Relaxed point defects in Zr8N5 (P-4m2)

Each is one defect in a periodic cell, named by the atoms that it adds and removes. Nearby atoms may have rearranged, and its site needn't be the most stable one. Unless it was free, the lattice is the bulk crystal's, which may come from another functional.

Ag in place of one Zr atom (AgN25Zr39), relaxed in r2SCAN:
65
Lattice="4.564 -9.1279 0 9.1279 4.564 0 -4.564 -9.1279 9.3422" pbc="T T T"
N 6.824 -6.865 0.021
N 4.559 -4.572 0.002
N 9.127 -4.572 -0.001
N 2.249 -2.253 0.015
N 11.437 -2.31 0.016
N 9.132 0.012 0.008
N 6.871 2.3 0.023
Zr 4.56 -6.86 0.144
Zr 9.132 -6.848 0.114
Zr 4.547 -2.273 0.114
Zr 9.145 -2.296 0.117
Zr 9.128 2.303 0.149
Zr 9.15 -4.577 2.235
Zr 4.545 0.01 2.234
N 9.13 -6.848 2.297
N 4.567 -6.743 2.287
Zr 4.549 -4.506 2.262
N -0.003 -2.381 2.282
N 9.136 -2.318 2.3
N 4.555 -2.248 2.302
Zr 9.141 -0.056 2.265
Zr 2.305 -6.886 2.386
Zr 6.83 -6.851 2.381
Zr 11.429 -6.84 2.385
Zr 6.846 -2.281 2.385
Zr 2.258 -2.236 2.388
Ag 4.563 -9.123 2.802
Zr 4.562 -11.438 4.515
Zr 0.013 -6.868 4.531
Zr 4.567 -6.807 4.515
Zr 9.13 -6.849 4.53
Zr 4.549 -2.266 4.535
N 6.817 -11.384 4.648
N 2.306 -6.873 4.646
N 6.833 -6.859 4.645
N 2.298 -11.402 4.655
N 6.846 -2.277 4.658
Zr 2.294 -13.697 4.798
Zr 2.277 -9.14 4.824
Zr 6.852 -9.117 4.825
Zr 2.258 -4.565 4.777
Zr 6.86 -4.557 4.788
Zr 6.83 -11.413 6.934
Zr -2.285 -6.845 6.933
Zr 2.3 -6.846 6.931
Zr 6.833 -6.837 6.935
N 2.283 -13.699 7.031
Zr 2.293 -11.419 6.95
N -2.285 -9.124 7.034
N 2.292 -9.13 7.034
N 6.841 -9.125 7.039
N 2.279 -4.566 7.031
Zr 4.558 -4.549 7
Zr -0.001 -13.694 7.084
Zr 4.565 -13.714 7.084
Zr 0.001 -9.129 7.083
Zr 4.567 -9.124 7.1
Zr 2.269 -13.689 9.209
Zr 6.893 -13.697 9.198
Zr -2.328 -9.121 9.198
Zr 2.292 -9.135 9.211
Zr 6.847 -9.126 9.225
N 4.564 -4.561 9.212
N 2.285 -11.414 9.337
N -0.002 -9.123 9.341

Ag in place of one N atom (AgN24Zr40), relaxed in r2SCAN:
65
Lattice="4.564 -9.1279 0 9.1279 4.564 0 -4.564 -9.1279 9.3422" pbc="T T T"
N 11.32 -2.291 0.028
N 0.005 -0.01 0.015
N 4.577 0.008 0.001
N 9.131 0.004 0.004
N 6.946 2.291 0.027
Zr 4.563 -2.28 0.115
Zr 9.129 -2.271 0.117
Zr 9.138 2.276 0.14
Zr 4.315 -6.86 0.171
Zr 9.384 -6.832 0.168
Zr 4.662 -4.582 2.237
Zr 9.04 -4.569 2.238
Zr 4.476 0.015 2.243
Zr 4.655 -9.118 2.258
N 9.151 -6.841 2.346
N 0.008 -2.282 2.318
N 4.567 -2.283 2.291
N 9.126 -2.279 2.292
Zr 9.135 0.002 2.263
Zr 2.269 -6.861 2.439
N 4.553 -6.851 2.354
Zr 11.434 -6.808 2.438
Zr 2.289 -2.352 2.408
Zr 6.842 -2.213 2.368
Zr 6.852 -6.858 2.649
Zr 4.571 -11.4 4.542
Zr 0.016 -6.838 4.513
Zr 4.547 -2.293 4.509
Zr 4.555 -6.851 4.587
Zr 9.151 -6.84 4.576
N 6.842 -2.266 4.552
N 2.286 -11.394 4.672
N 2.294 -6.842 4.679
N 2.281 -2.301 4.675
Zr 2.286 -13.661 4.754
Zr 6.864 -9.159 4.83
Zr 2.278 -9.114 4.815
N 6.857 -6.852 4.783
Zr 2.284 -4.569 4.81
Zr 6.844 -4.563 4.786
Zr -2.281 -6.834 6.685
Zr 2.276 -11.378 6.907
Zr 6.789 -11.424 6.939
Zr 6.867 -6.87 6.947
Zr 2.342 -6.836 6.938
N 2.285 -13.666 6.986
N -2.281 -9.141 7.017
N 2.284 -9.116 7.03
N 6.855 -9.137 7.05
N 2.288 -4.565 7.036
Zr 0.016 -13.788 7.104
Zr 4.553 -13.779 7.093
Zr 4.572 -9.131 7.083
Zr -0.013 -9.029 7.105
Zr 4.583 -4.47 7.111
Zr 6.848 -13.691 9.22
Zr 2.277 -13.432 9.171
Zr -2.269 -9.373 9.199
Zr 2.293 -9.115 9.206
Zr 6.842 -9.139 9.224
Ag 2.285 -15.963 9.332
N -0.005 -13.693 9.34
N 4.565 -13.679 9.339
N -2.272 -11.503 9.339
N 2.277 -11.31 9.301
